Relaxed point defects in Cs4Ga4TeSe7 (P1)

Each is one defect in a periodic cell, named by the atoms that it adds and removes. Nearby atoms may have rearranged, and its site needn't be the most stable one. Unless it was free, the lattice is the bulk crystal's, which may come from another functional.

Se in place of one Cs atom (Cs11Ga12Se22Te3, charge -1), loosely relaxed in r2SCAN:
48
Lattice="10.9407 -6.6433 -0.1057 -4.8087 4.2134 -11.4121 0.7051 13.3457 0.0255" pbc="T T T"
Te 1.783 6.136 -11.006
Te 5.518 -0.661 -10.88
Te -1.236 12.837 -10.827
Ga 2.093 3.729 -10.073
Ga 6.604 10.2 -10.084
Cs 5.862 5.706 -9.947
Ga -0.793 10.406 -9.909
Cs -1.818 5.965 -9.551
Cs 2.704 12.802 -9.592
Se 4.524 9.217 -9.316
Se 0.083 2.758 -9.153
Se -2.847 9.476 -9.077
Se 4.816 1.86 -8.288
Se 7.264 -3.467 -8.136
Se 3.464 3.706 -7.999
Se 0.547 10.28 -7.872
Ga 5.832 9.135 -7.275
Ga 1.349 2.709 -7.102
Cs 2.341 7.207 -7.067
Ga -1.546 9.32 -7.062
Cs -1.21 13.446 -6.993
Se 6.041 6.923 -6.281
Se 1.844 0.557 -6.209
Se -1.163 7.123 -6.129
Se 4.852 10.317 -5.408
Se 8.5 3.782 -5.194
Se 0.614 3.9 -5.138
Cs 4.724 3.389 -4.677
Cs 7.925 -2.732 -4.564
Ga 5.171 8.154 -4.377
Ga 8.744 1.534 -4.332
Ga 0.962 1.655 -4.269
Cs 1.235 10.564 -4.204
Se 6.664 0.538 -3.608
Se 3.121 7.243 -3.459
Se -0.373 14.016 -3.413
Se 6.559 8.215 -2.396
Se 2.39 1.511 -2.322
Se 9.97 1.443 -2.231
Cs 4.362 -1.7 -1.618
Cs 8.487 5 -1.558
Ga 0.332 0.55 -1.459
Ga 7.832 0.566 -1.504
Ga 4.517 7.289 -1.473
Cs 1.056 4.904 -1.356
Se 1.345 11.646 -0.611
Se 4.863 5.118 -0.495
Se 8.069 -1.593 -0.43

Se in place of one Cs atom (Cs11Ga12Se22Te3, charge -3), relaxed in r2SCAN:
48
Lattice="10.9407 -6.6433 -0.1057 -4.8087 4.2134 -11.4121 0.7051 13.3457 0.0255" pbc="T T T"
Te -1.323 12.82 -11.13
Te 5.45 -0.395 -10.83
Cs -1.524 4.665 -10.752
Te 1.996 6.126 -10.81
Cs 2.346 13.145 -10.802
Cs 5.869 5.995 -10.11
Ga -1.201 10.403 -10.063
Ga 6.358 10.455 -10.046
Ga 2.515 3.72 -9.871
Se 4.335 9.454 -9.219
Se 0.563 2.571 -9.072
Se -3.263 9.494 -9.131
Se 7.213 -3.293 -8.271
Se 0.213 10.3 -8.076
Se 3.829 3.703 -7.796
Ga 5.876 9.123 -7.378
Ga -1.84 9.398 -7.175
Cs 5.751 0.243 -7.079
Cs 2.058 7.174 -7.115
Cs -1.059 13.589 -7.064
Ga 1.756 2.733 -7.026
Se 6.04 6.863 -6.565
Se -1.563 7.175 -6.259
Se 1.994 0.529 -6.038
Se 5.282 10.274 -5.385
Se 8.212 3.894 -5.325
Se 0.629 3.947 -5.24
Ga 5.287 8.009 -4.565
Ga 8.565 1.684 -4.394
Ga 0.846 1.748 -4.302
Cs 4.566 3.868 -4.222
Se 3.122 7.343 -3.698
Cs 7.529 -2.715 -3.453
Se -0.539 14.149 -3.49
Se 6.543 0.736 -3.447
Cs 2.769 11.235 -3.335
Se 6.626 7.462 -2.662
Se 9.963 1.565 -2.413
Se 2.126 1.687 -2.29
Cs 8.397 4.678 -1.557
Cs 1.004 5.119 -1.584
Ga 4.454 7.143 -1.649
Ga 7.894 0.64 -1.457
Ga 0.041 0.755 -1.48
Se 4.82 -1.981 -1.347
Se 4.523 4.976 -0.58
Se 0.912 11.854 -0.575
Se 8.686 -1.313 -0.27

Se in place of one Cs atom (Cs11Ga12Se22Te3, charge -2, atomic moments summing to 0.6 μB), relaxed in r2SCAN:
48
Lattice="10.9407 -6.6433 -0.1057 -4.8087 4.2134 -11.4121 0.7051 13.3457 0.0255" pbc="T T T"
Te -1.24 12.982 -11.284
Te 5.491 -0.293 -10.848
Te 2.045 6.069 -10.817
Cs -1.542 4.538 -10.692
Cs 2.391 12.72 -10.507
Cs 5.927 6.211 -10.145
Ga -1.09 10.537 -10.017
Ga 6.313 10.569 -10.016
Ga 2.61 3.656 -9.894
Se 4.253 9.622 -9.207
Se 0.675 2.45 -9.109
Se -3.199 9.777 -9.087
Se 7.108 -3.183 -8.184
Se 0.307 10.425 -8.024
Se 3.945 3.602 -7.864
Ga 5.743 9.255 -7.327
Cs 5.761 0.278 -7.073
Ga 1.88 2.63 -7.062
Cs 2.066 7.109 -7.147
Ga -1.77 9.535 -7.15
Cs -1.133 13.682 -7.035
Se 5.93 6.963 -6.611
Se -1.543 7.273 -6.305
Se 2.051 0.436 -6.058
Se 0.804 3.891 -5.294
Se 5.071 10.318 -5.301
Se 8.349 3.974 -5.239
Ga 5.191 8.029 -4.56
Ga 8.664 1.729 -4.399
Ga 0.963 1.701 -4.315
Cs 4.653 3.918 -4.268
Se 3.068 7.243 -3.697
Cs 2.089 10.905 -3.577
Cs 7.416 -2.782 -3.478
Se 6.612 0.816 -3.457
Se -0.469 14.222 -3.482
Se 6.605 7.407 -2.727
Se 10.064 1.585 -2.413
Se 2.239 1.601 -2.295
Ga 4.452 7.105 -1.684
Ga 7.997 0.682 -1.481
Ga 0.108 0.805 -1.471
Cs 8.38 4.69 -1.528
Cs 1.042 5.026 -1.534
Se 5.004 10.84 -1.297
Se 4.57 5.018 -0.488
Se 0.91 11.917 -0.508
Se 8.589 -1.389 -0.413

Se in place of one Cs atom (Cs11Ga12Se22Te3, charge -4, atomic moments summing to 0.6 μB), loosely relaxed in r2SCAN:
48
Lattice="10.9407 -6.6433 -0.1057 -4.8087 4.2134 -11.4121 0.7051 13.3457 0.0255" pbc="T T T"
Te -1.279 12.847 -11.121
Cs -1.592 4.561 -10.865
Te 2.003 6.135 -10.862
Cs 2.403 13.131 -10.752
Te 5.437 -0.327 -10.627
Cs 5.882 6.086 -10.112
Ga -1.165 10.416 -10.06
Ga 6.311 10.498 -10.022
Ga 2.519 3.74 -9.889
Se 4.246 9.519 -9.165
Se 0.558 2.616 -9.097
Se -3.241 9.55 -9.114
Se 7.154 -3.27 -8.187
Se 0.259 10.251 -8.079
Se 3.837 3.742 -7.833
Ga 5.789 9.199 -7.339
Ga -1.807 9.381 -7.177
Cs -1.094 13.577 -7.172
Cs 2.066 7.132 -7.111
Cs 5.713 0.236 -6.976
Ga 1.774 2.738 -7.045
Se 5.928 6.908 -6.545
Se -1.551 7.157 -6.257
Se 2.018 0.515 -6.153
Se 8.265 3.887 -5.323
Se 5.216 10.328 -5.31
Se 0.683 3.94 -5.249
Ga 5.248 8.06 -4.529
Ga 8.609 1.678 -4.388
Ga 0.873 1.69 -4.338
Cs 4.613 3.928 -4.248
Se -0.534 14.075 -3.724
Se 3.101 7.357 -3.636
Cs 7.56 -2.755 -3.491
Se 6.571 0.747 -3.442
Cs 2.616 11.24 -3.289
Se 6.64 7.471 -2.672
Se 10 1.552 -2.404
Se 2.257 1.699 -2.422
Cs 8.483 4.73 -1.594
Ga 4.483 7.169 -1.627
Ga 7.924 0.644 -1.467
Ga 0.015 0.744 -1.486
Cs 1.022 4.976 -1.505
Se 4.744 -2.1 -1.408
Se 4.561 4.987 -0.583
Se 0.888 11.7 -0.403
Se 8.642 -1.332 -0.299

Se in place of one Ga atom (Cs12Ga11Se22Te3, charge +3), loosely relaxed in r2SCAN:
48
Lattice="10.9407 -6.6433 -0.1057 -4.8087 4.2134 -11.4121 0.7051 13.3457 0.0255" pbc="T T T"
Te 1.458 7.452 -11.213
Te 5.399 -0.694 -10.999
Te -1.177 12.627 -10.775
Ga 6.57 10.19 -10.08
Cs 6.097 6.02 -9.891
Ga -1.086 10.178 -9.896
Se 2.121 4.146 -9.762
Cs -1.797 5.801 -9.781
Cs 2.535 12.38 -9.633
Se 0.324 2.629 -9.182
Se 4.505 9.225 -9.24
Se -3.148 9.276 -9.099
Se 3.718 3.398 -8.204
Se 7.243 -3.419 -8.128
Se 0.376 9.808 -8.046
Cs 5.674 -0.014 -7.212
Ga 5.829 9.147 -7.224
Ga 1.666 2.507 -7.107
Ga -1.752 9.088 -7.112
Cs 2.277 6.892 -6.938
Cs -1.194 13.324 -6.895
Se 2.078 0.357 -6.22
Se 6.071 6.946 -6.235
Se -1.596 6.87 -6.12
Se 8.414 3.712 -5.311
Se 4.946 10.355 -5.308
Se 0.933 3.789 -5.249
Cs 8.088 -2.888 -4.556
Cs 4.662 4.045 -4.49
Ga 8.403 1.481 -4.428
Ga 1.263 1.577 -4.272
Ga 5.256 8.177 -4.335
Cs 1.263 10.516 -4.237
Se 6.176 0.836 -3.664
Se -0.122 14.036 -3.495
Se 3.185 7.292 -3.369
Se 9.554 1.675 -2.263
Se 6.668 8.179 -2.33
Se 2.557 1.503 -2.246
Cs 4.331 -1.787 -1.716
Ga 7.127 1.641 -1.671
Cs 8.829 5.347 -1.674
Ga 0.479 0.528 -1.473
Cs 0.748 4.783 -1.528
Ga 4.633 7.34 -1.478
Se 4.479 4.865 -0.663
Se 1.458 11.649 -0.539
Se 8.302 -0.071 -0.444

Se in place of one Ga atom (Cs12Ga11Se22Te3, charge +1), loosely relaxed in r2SCAN:
48
Lattice="10.9407 -6.6433 -0.1057 -4.8087 4.2134 -11.4121 0.7051 13.3457 0.0255" pbc="T T T"
Te 5.366 -0.554 -10.979
Te 1.901 6.13 -11.012
Te -1.338 12.779 -10.865
Ga 6.493 10.343 -10.055
Se 2.407 3.652 -10.029
Cs 5.892 6.065 -9.981
Ga -0.992 10.335 -9.957
Cs -1.791 6.008 -9.87
Cs 2.408 12.54 -9.84
Se 4.429 9.387 -9.218
Se 0.256 2.845 -9.056
Se -3.092 9.437 -9.145
Se 7.183 -3.205 -8.103
Se 0.357 10.151 -7.951
Se 3.772 3.628 -7.848
Cs 5.65 0.257 -7.153
Ga 5.787 9.278 -7.215
Ga 1.677 2.673 -7.055
Ga -1.754 9.296 -7.135
Cs 2.241 7.034 -7.022
Cs -1.243 13.488 -6.985
Se 6.038 7.059 -6.281
Se 1.952 0.442 -6.248
Se -1.483 7.066 -6.223
Se 8.321 3.828 -5.304
Se 4.915 10.457 -5.286
Se 0.824 3.843 -5.16
Cs 8.026 -2.755 -4.481
Ga 8.593 1.607 -4.418
Ga 1.09 1.593 -4.284
Ga 5.203 8.244 -4.344
Cs 1.203 10.591 -4.254
Cs 4.662 3.968 -4.168
Se 6.476 0.704 -3.623
Se 3.127 7.347 -3.471
Se -0.295 14.027 -3.48
Se 9.917 1.525 -2.377
Se 2.428 1.486 -2.281
Se 6.575 8.167 -2.346
Cs 4.295 -1.743 -1.672
Ga 7.825 0.618 -1.658
Cs 8.55 5.074 -1.612
Ga 0.323 0.593 -1.474
Cs 0.991 4.983 -1.484
Ga 4.506 7.265 -1.484
Se 8.074 -1.624 -0.82
Se 4.78 5.049 -0.506
Se 1.298 11.729 -0.515

Se in place of one Ga atom (Cs12Ga11Se22Te3, charge +2, atomic moments summing to 0.6 μB), relaxed in r2SCAN:
48
Lattice="10.9407 -6.6433 -0.1057 -4.8087 4.2134 -11.4121 0.7051 13.3457 0.0255" pbc="T T T"
Te 1.621 6.657 -11.063
Te 5.324 -0.578 -11.03
Te -1.238 12.59 -10.908
Cs 5.933 6.058 -10.092
Ga 6.487 10.324 -10.075
Se 2.201 3.99 -9.948
Cs -1.928 5.912 -9.86
Ga -0.898 10.184 -9.912
Cs 2.465 12.516 -9.697
Se 4.438 9.337 -9.255
Se -3.026 9.343 -9.16
Se 0.147 2.885 -9.03
Se 7.176 -3.25 -8.121
Se 3.659 3.67 -8.036
Se 0.391 10.098 -7.892
Ga 5.79 9.203 -7.254
Cs 5.699 0.178 -7.182
Ga 1.588 2.719 -7.051
Ga -1.741 9.231 -7.11
Cs 2.268 7.087 -6.965
Cs -1.257 13.427 -6.981
Se 6.054 6.97 -6.353
Se 2.023 0.523 -6.259
Se -1.479 7.012 -6.172
Se 8.267 3.778 -5.333
Se 4.896 10.352 -5.313
Se 0.85 3.883 -5.121
Cs 8.057 -2.754 -4.517
Ga 8.543 1.572 -4.412
Ga 5.282 8.15 -4.399
Ga 1.138 1.617 -4.268
Cs 4.646 3.861 -4.269
Cs 1.178 10.538 -4.199
Se 6.418 0.662 -3.604
Se 3.252 7.19 -3.457
Se -0.241 14.016 -3.513
Se 6.702 8.137 -2.415
Se 2.458 1.485 -2.259
Se 9.803 1.612 -2.331
Cs 4.277 -1.797 -1.719
Ga 7.612 0.994 -1.579
Cs 8.643 5.143 -1.622
Ga 0.349 0.572 -1.489
Cs 1.052 4.964 -1.455
Ga 4.686 7.219 -1.541
Se 8.027 -1.183 -0.491
Se 4.882 4.903 -0.51
Se 1.349 11.714 -0.512

Te in place of one Cs atom (Cs11Ga12Se21Te4, charge +1), loosely relaxed in r2SCAN:
48
Lattice="10.9407 -6.6433 -0.1057 -4.8087 4.2134 -11.4121 0.7051 13.3457 0.0255" pbc="T T T"
Te 5.311 -0.553 -10.958
Te 1.965 6.184 -10.975
Te -1.241 12.946 -10.843
Ga 2.31 3.785 -10.076
Cs -1.771 5.804 -10.14
Cs 5.87 5.948 -10.054
Ga 6.508 10.319 -10.102
Ga -0.805 10.41 -9.936
Se 0.226 2.733 -9.296
Se 4.525 9.163 -9.296
Se -2.968 9.604 -9.24
Cs 2.767 12.209 -9.217
Se 3.713 3.488 -8.156
Se 7.183 -3.198 -8.137
Se 0.404 10.148 -7.875
Ga 5.813 9.266 -7.251
Cs 5.717 0.354 -7.242
Ga 1.664 2.575 -7.249
Cs 2.198 6.977 -7.07
Ga -1.752 9.332 -7.146
Cs -1.24 13.558 -6.937
Se -1.58 7.077 -6.329
Se 1.942 0.471 -6.165
Se 6.063 7.137 -6.113
Se 0.678 3.869 -5.472
Se 4.851 10.592 -5.465
Se 8.353 3.824 -5.291
Cs 7.925 -2.582 -4.507
Ga 8.507 1.558 -4.456
Cs 4.562 3.955 -4.401
Ga 5.085 8.489 -4.37
Ga 0.96 1.742 -4.341
Cs 1.389 10.81 -4.092
Se 6.348 0.736 -3.703
Se 3.068 7.47 -3.475
Se -0.411 14.169 -3.484
Se 9.786 1.297 -2.409
Se 2.311 1.662 -2.362
Se 6.503 8.423 -2.311
Ga 7.577 0.623 -1.673
Cs 8.566 4.978 -1.632
Ga 0.265 0.685 -1.517
Cs 0.909 4.945 -1.49
Ga 4.435 7.336 -1.527
Se 7.826 -1.637 -0.691
Se 4.835 5.194 -0.569
Se 1.337 11.822 -0.584
Te 5.343 -3.03 -0.286

Te in place of one Cs atom (Cs11Ga12Se21Te4, charge -1), loosely relaxed in r2SCAN:
48
Lattice="10.9407 -6.6433 -0.1057 -4.8087 4.2134 -11.4121 0.7051 13.3457 0.0255" pbc="T T T"
Te 1.736 6.157 -10.996
Te 5.47 -0.755 -10.886
Te -1.26 12.842 -10.832
Ga 2.11 3.757 -10.056
Ga 6.602 10.116 -10.086
Cs 5.85 5.663 -9.972
Ga -0.748 10.415 -9.905
Cs 2.62 12.693 -9.728
Cs -1.871 5.939 -9.512
Se 4.535 9.101 -9.323
Se 0.134 2.723 -9.139
Se -2.79 9.472 -9.092
Te 4.812 1.642 -8.578
Se 7.253 -3.48 -8.127
Se 3.481 3.732 -7.963
Se 0.582 10.305 -7.851
Ga 5.829 9.098 -7.271
Ga 1.383 2.709 -7.082
Cs 2.352 7.176 -7.06
Ga -1.525 9.342 -7.054
Cs -1.179 13.474 -6.941
Se 6.076 6.908 -6.253
Se 1.881 0.562 -6.179
Se -1.148 7.155 -6.089
Se 4.837 10.299 -5.421
Se 8.477 3.826 -5.218
Se 0.649 3.91 -5.119
Cs 4.686 3.536 -4.575
Cs 7.905 -2.717 -4.534
Ga 5.189 8.157 -4.37
Ga 8.699 1.583 -4.338
Ga 0.984 1.668 -4.249
Cs 1.255 10.519 -4.178
Se 6.605 0.602 -3.645
Se 3.145 7.213 -3.468
Se -0.352 14.029 -3.388
Se 6.555 8.276 -2.375
Se 2.407 1.544 -2.284
Se 9.901 1.511 -2.222
Cs 4.347 -1.655 -1.651
Ga 0.378 0.517 -1.461
Ga 7.754 0.615 -1.528
Cs 8.507 5.054 -1.549
Ga 4.52 7.313 -1.472
Cs 0.994 4.914 -1.318
Se 1.408 11.617 -0.614
Se 8.021 -1.55 -0.474
Se 4.923 5.155 -0.501

Te in place of one Cs atom (Cs11Ga12Se21Te4, charge -3), loosely relaxed in r2SCAN:
48
Lattice="10.9407 -6.6433 -0.1057 -4.8087 4.2134 -11.4121 0.7051 13.3457 0.0255" pbc="T T T"
Te 1.657 6.14 -11.063
Te -1.355 12.892 -10.803
Te 5.811 -0.545 -10.684
Ga 6.619 10.217 -10.209
Ga 2.17 3.78 -10.045
Cs 5.853 5.9 -9.916
Ga -0.913 10.446 -9.93
Se 4.496 9.285 -9.391
Cs 3.06 12.761 -9.332
Se 0.174 2.669 -9.245
Cs -1.794 5.832 -9.061
Se -2.898 9.403 -9.018
Se 7.984 9.443 -8.371
Se 3.423 3.901 -8.021
Se 0.495 10.321 -7.933
Te 5.795 -0.12 -7.458
Ga 5.821 9.15 -7.345
Ga 1.431 2.808 -7.183
Cs 2.428 7.228 -7.131
Ga -1.554 9.338 -7.024
Cs -1.197 13.359 -6.95
Se 5.962 6.952 -6.262
Se 1.706 0.605 -6.227
Se -0.903 7.287 -5.924
Se 4.884 10.385 -5.493
Cs 4.737 2.654 -5.157
Se 8.416 3.802 -5.177
Se 0.584 3.978 -5.25
Cs 7.831 -2.536 -5.094
Ga 5.089 8.251 -4.393
Ga 0.824 1.75 -4.318
Cs 1.244 10.74 -4.266
Ga 8.799 1.608 -4.224
Se 6.814 0.422 -3.551
Se -0.554 14.194 -3.53
Se 2.986 7.467 -3.442
Se 2.343 1.561 -2.473
Se 6.461 8.332 -2.384
Se 9.992 1.644 -2.11
Cs 8.364 5.131 -1.616
Cs 4.346 -1.576 -1.516
Ga 0.19 0.735 -1.497
Cs 1.098 4.896 -1.485
Ga 4.416 7.421 -1.481
Ga 7.903 0.607 -1.432
Se 1.196 11.7 -0.798
Se 4.747 5.221 -0.551
Se 8.188 -1.55 -0.4

Te in place of one Cs atom (Cs11Ga12Se21Te4, charge +2, atomic moments summing to 0.6 μB), loosely relaxed in r2SCAN:
48
Lattice="10.9407 -6.6433 -0.1057 -4.8087 4.2134 -11.4121 0.7051 13.3457 0.0255" pbc="T T T"
Te 5.369 -0.538 -10.982
Te 1.978 6.172 -10.969
Te -1.202 12.949 -10.822
Ga 2.306 3.777 -10.052
Cs -1.755 5.821 -10.105
Cs 5.886 5.958 -10.055
Ga 6.503 10.308 -10.107
Ga -0.797 10.355 -9.929
Se 0.232 2.699 -9.296
Se 4.519 9.174 -9.294
Cs 2.748 12.229 -9.31
Se -2.961 9.588 -9.24
Se 3.726 3.485 -8.158
Se 7.171 -3.17 -8.144
Se 0.402 10.18 -7.865
Cs 5.7 0.356 -7.224
Ga 1.691 2.579 -7.228
Ga 5.809 9.28 -7.241
Cs 2.188 6.989 -7.054
Ga -1.75 9.335 -7.134
Cs -1.247 13.566 -6.93
Se -1.578 7.077 -6.325
Se 1.929 0.453 -6.193
Se 6.079 7.158 -6.088
Se 0.686 3.862 -5.468
Se 4.842 10.599 -5.452
Se 8.355 3.814 -5.272
Cs 7.938 -2.587 -4.531
Ga 8.489 1.539 -4.458
Ga 0.956 1.722 -4.359
Cs 4.583 3.966 -4.408
Ga 5.063 8.497 -4.369
Cs 1.354 10.789 -4.117
Se 6.329 0.718 -3.689
Se 3.077 7.457 -3.457
Se -0.413 14.163 -3.479
Se 9.766 1.271 -2.397
Se 2.322 1.657 -2.381
Se 6.491 8.484 -2.262
Ga 7.561 0.627 -1.675
Cs 8.582 4.97 -1.654
Ga 0.289 0.661 -1.543
Cs 0.923 4.943 -1.53
Ga 4.441 7.328 -1.512
Se 7.768 -1.684 -0.662
Se 4.874 5.19 -0.561
Se 1.361 11.815 -0.571
Te 5.245 -2.915 -0.36

Te in place of one Cs atom (Cs11Ga12Se21Te4, charge -2, atomic moments summing to 0.6 μB), relaxed in r2SCAN:
48
Lattice="10.9407 -6.6433 -0.1057 -4.8087 4.2134 -11.4121 0.7051 13.3457 0.0255" pbc="T T T"
Te 1.691 6.13 -11.087
Te 5.624 -0.658 -10.79
Te -1.357 12.913 -10.79
Ga 6.595 10.149 -10.187
Ga 2.197 3.788 -10.024
Cs 5.84 5.794 -9.91
Ga -0.937 10.459 -9.932
Cs 2.814 12.708 -9.508
Se 4.49 9.215 -9.395
Se 0.195 2.674 -9.225
Cs -1.837 5.856 -9.241
Se -2.929 9.414 -9.046
Se 7.991 9.506 -8.339
Se 3.452 3.893 -7.999
Se 0.458 10.299 -7.93
Te 5.612 -0.103 -7.532
Ga 5.829 9.104 -7.35
Ga 1.459 2.808 -7.17
Cs 2.399 7.228 -7.096
Ga -1.599 9.33 -7.041
Cs -1.199 13.404 -6.895
Se 1.767 0.612 -6.19
Se 6.016 6.944 -6.209
Se -0.991 7.238 -6.003
Se 4.886 10.37 -5.518
Se 8.414 3.801 -5.175
Se 0.637 4.001 -5.228
Cs 4.777 2.809 -5.069
Cs 7.851 -2.621 -4.983
Ga 5.135 8.261 -4.371
Ga 8.794 1.587 -4.26
Ga 0.881 1.789 -4.3
Cs 1.247 10.728 -4.291
Se 6.798 0.422 -3.569
Se 3.034 7.488 -3.44
Se -0.477 14.25 -3.396
Se 2.381 1.616 -2.409
Se 6.49 8.37 -2.356
Se 9.991 1.645 -2.15
Cs 8.365 5.109 -1.604
Cs 4.401 -1.565 -1.512
Ga 7.915 0.591 -1.453
Ga 0.327 0.682 -1.505
Cs 1.059 4.983 -1.519
Ga 4.434 7.448 -1.463
Se 1.28 11.72 -0.785
Se 4.738 5.241 -0.542
Se 8.233 -1.534 -0.375

Te in place of one Ga atom (Cs12Ga11Se21Te4, charge +3), loosely relaxed in r2SCAN:
48
Lattice="10.9407 -6.6433 -0.1057 -4.8087 4.2134 -11.4121 0.7051 13.3457 0.0255" pbc="T T T"
Te 1.485 7.13 -11.139
Te 5.332 -0.621 -10.999
Te -1.082 12.58 -10.842
Cs 6.131 6.089 -10.093
Ga 6.493 10.263 -10.083
Ga -0.936 10.128 -9.931
Te 2.21 4.183 -9.797
Cs -1.923 5.872 -9.824
Cs 2.552 12.449 -9.566
Se 4.452 9.241 -9.278
Se -3.054 9.314 -9.174
Se 0.234 2.847 -9.001
Se 7.189 -3.351 -8.138
Se 3.828 3.341 -8.052
Se 0.419 9.937 -7.982
Ga 5.787 9.143 -7.271
Cs 5.721 0.046 -7.158
Ga -1.735 9.183 -7.131
Ga 1.712 2.573 -6.987
Cs 2.291 7.058 -6.852
Cs -1.227 13.376 -6.925
Se 6.056 6.924 -6.337
Se 2.032 0.393 -6.167
Se -1.484 7 -6.108
Se 8.327 3.807 -5.386
Se 4.851 10.304 -5.356
Se 0.959 3.855 -5.158
Cs 8.091 -2.751 -4.583
Ga 8.509 1.622 -4.402
Cs 4.7 3.96 -4.406
Ga 5.297 8.136 -4.407
Ga 1.186 1.607 -4.218
Cs 1.119 10.517 -4.191
Se 6.319 0.791 -3.662
Se -0.218 14.079 -3.482
Se 3.273 7.199 -3.369
Se 6.756 8.203 -2.441
Se 9.661 1.715 -2.254
Se 2.489 1.525 -2.208
Cs 4.159 -1.795 -1.881
Ga 7.398 1.268 -1.62
Cs 8.701 5.26 -1.648
Ga 0.385 0.574 -1.465
Cs 0.867 4.887 -1.493
Ga 4.766 7.344 -1.537
Se 7.651 -0.997 -0.57
Se 4.725 4.807 -0.631
Se 1.37 11.696 -0.529

Te in place of one Ga atom (Cs12Ga11Se21Te4, charge +1), loosely relaxed in r2SCAN:
48
Lattice="10.9407 -6.6433 -0.1057 -4.8087 4.2134 -11.4121 0.7051 13.3457 0.0255" pbc="T T T"
Te 5.349 -0.556 -10.962
Te 1.973 6.017 -11.019
Te -1.292 12.805 -10.866
Te 2.606 3.462 -10.022
Cs 5.964 6.118 -9.973
Ga -0.993 10.35 -9.97
Ga 6.47 10.34 -10.046
Cs -1.789 6.012 -9.877
Cs 2.407 12.482 -9.81
Se 4.41 9.365 -9.216
Se -3.102 9.453 -9.185
Se 0.295 2.824 -8.972
Se 7.169 -3.211 -8.108
Se 0.348 10.149 -7.958
Se 3.82 3.739 -7.58
Ga -1.777 9.314 -7.166
Ga 5.776 9.276 -7.215
Cs 5.635 0.283 -7.149
Cs 2.223 7.058 -6.988
Cs -1.213 13.512 -6.976
Ga 1.717 2.704 -6.943
Se -1.519 7.084 -6.255
Se 6.045 7.066 -6.277
Se 1.968 0.454 -6.181
Se 8.31 3.868 -5.345
Se 4.886 10.456 -5.299
Se 0.774 3.85 -5.086
Cs 7.999 -2.777 -4.567
Ga 8.569 1.651 -4.459
Ga 5.197 8.248 -4.346
Cs 1.184 10.596 -4.262
Ga 1.069 1.595 -4.231
Cs 4.667 4.009 -4.094
Se 6.436 0.777 -3.673
Se 3.117 7.374 -3.455
Se -0.318 14.012 -3.461
Se 9.904 1.548 -2.426
Se 6.581 8.166 -2.36
Se 2.4 1.495 -2.225
Cs 4.283 -1.742 -1.753
Ga 7.84 0.542 -1.766
Cs 8.534 5.064 -1.613
Ga 0.291 0.579 -1.454
Cs 0.961 4.996 -1.506
Ga 4.517 7.273 -1.486
Se 8.066 -1.746 -1.143
Se 4.79 5.058 -0.503
Se 1.275 11.718 -0.501

Te in place of one Ga atom (Cs12Ga11Se21Te4, charge +2, atomic moments summing to 0.6 μB), relaxed in r2SCAN:
48
Lattice="10.9407 -6.6433 -0.1057 -4.8087 4.2134 -11.4121 0.7051 13.3457 0.0255" pbc="T T T"
Te 1.644 6.594 -11.147
Te 5.342 -0.595 -10.998
Te -1.214 12.708 -10.827
Ga 6.483 10.297 -10.07
Te 2.334 3.941 -9.981
Cs 6.01 6.102 -10.04
Ga -0.929 10.249 -9.929
Cs -1.902 5.925 -9.826
Cs 2.473 12.463 -9.712
Se 4.433 9.308 -9.245
Se -3.048 9.379 -9.174
Se 0.248 2.82 -9.014
Se 7.185 -3.295 -8.13
Se 3.847 3.515 -7.861
Se 0.386 10.081 -7.922
Cs 5.684 0.153 -7.184
Ga 5.784 9.216 -7.241
Ga -1.748 9.242 -7.135
Ga 1.717 2.636 -6.997
Cs 2.267 7.064 -6.943
Cs -1.261 13.416 -6.937
Se 6.03 7.007 -6.286
Se 1.995 0.421 -6.213
Se -1.489 7.02 -6.198
Se 8.297 3.794 -5.339
Se 4.899 10.423 -5.338
Se 0.903 3.851 -5.135
Cs 8.056 -2.756 -4.546
Ga 8.548 1.585 -4.432
Ga 5.241 8.239 -4.366
Ga 1.143 1.591 -4.246
Cs 4.696 3.995 -4.195
Cs 1.151 10.56 -4.229
Se 6.39 0.705 -3.682
Se -0.255 14.041 -3.486
Se 3.18 7.352 -3.423
Se 6.655 8.203 -2.384
Se 9.798 1.568 -2.338
Se 2.456 1.496 -2.235
Cs 4.179 -1.794 -1.805
Ga 7.616 0.881 -1.666
Cs 8.608 5.168 -1.624
Ga 0.347 0.572 -1.472
Cs 1.027 4.962 -1.48
Ga 4.62 7.311 -1.502
Se 7.859 -1.416 -0.739
Se 4.826 5.017 -0.54
Se 1.315 11.699 -0.524

Cs in place of one Se atom (Cs13Ga12Se20Te3, charge +1), loosely relaxed in r2SCAN:
48
Lattice="10.9407 -6.6433 -0.1057 -4.8087 4.2134 -11.4121 0.7051 13.3457 0.0255" pbc="T T T"
Te -1.464 12.768 -11.052
Te 1.96 6.143 -10.963
Te 5.313 -0.471 -10.891
Cs -1.704 6.298 -10.213
Ga -1.106 10.346 -10.106
Cs 5.776 6.114 -9.992
Cs 2.307 12.638 -9.958
Ga 2.403 3.781 -9.934
Ga 6.182 10.471 -9.729
Se 3.948 9.411 -9.288
Se -3.228 9.487 -9.271
Se 0.337 2.725 -9.194
Se 0.235 9.994 -8.107
Se 3.664 3.661 -7.863
Ga 5.625 9.641 -7.508
Cs -2.437 3.634 -7.347
Ga -1.892 9.212 -7.279
Cs 5.524 0.506 -7.124
Ga 1.612 2.627 -7.119
Cs 2.194 6.962 -7.141
Cs -1.06 13.087 -6.934
Se 6.403 7.491 -6.569
Se -1.614 6.963 -6.379
Se 1.897 0.394 -6.246
Se 8.166 3.653 -5.407
Se 5.1 10.65 -5.338
Se 0.601 3.688 -5.178
Ga 5.392 8.377 -4.55
Ga 8.534 1.455 -4.475
Ga 0.98 1.459 -4.269
Cs 4.571 3.785 -4.259
Cs 1.319 10.499 -4.235
Se 3.297 7.326 -3.808
Cs 8.152 -2.865 -3.643
Se 6.516 0.493 -3.558
Se -0.306 13.765 -3.357
Se 9.918 1.479 -2.494
Se 6.565 8.147 -2.426
Se 2.333 1.422 -2.275
Ga 4.444 7.278 -1.677
Cs 0.99 5.092 -1.602
Cs 4.376 -1.692 -1.501
Ga 7.855 0.609 -1.537
Cs 8.463 4.923 -1.541
Ga 0.279 0.535 -1.291
Se 4.642 5.081 -0.681
Se 8.244 -1.503 -0.417
Se 1.335 11.834 -0.045
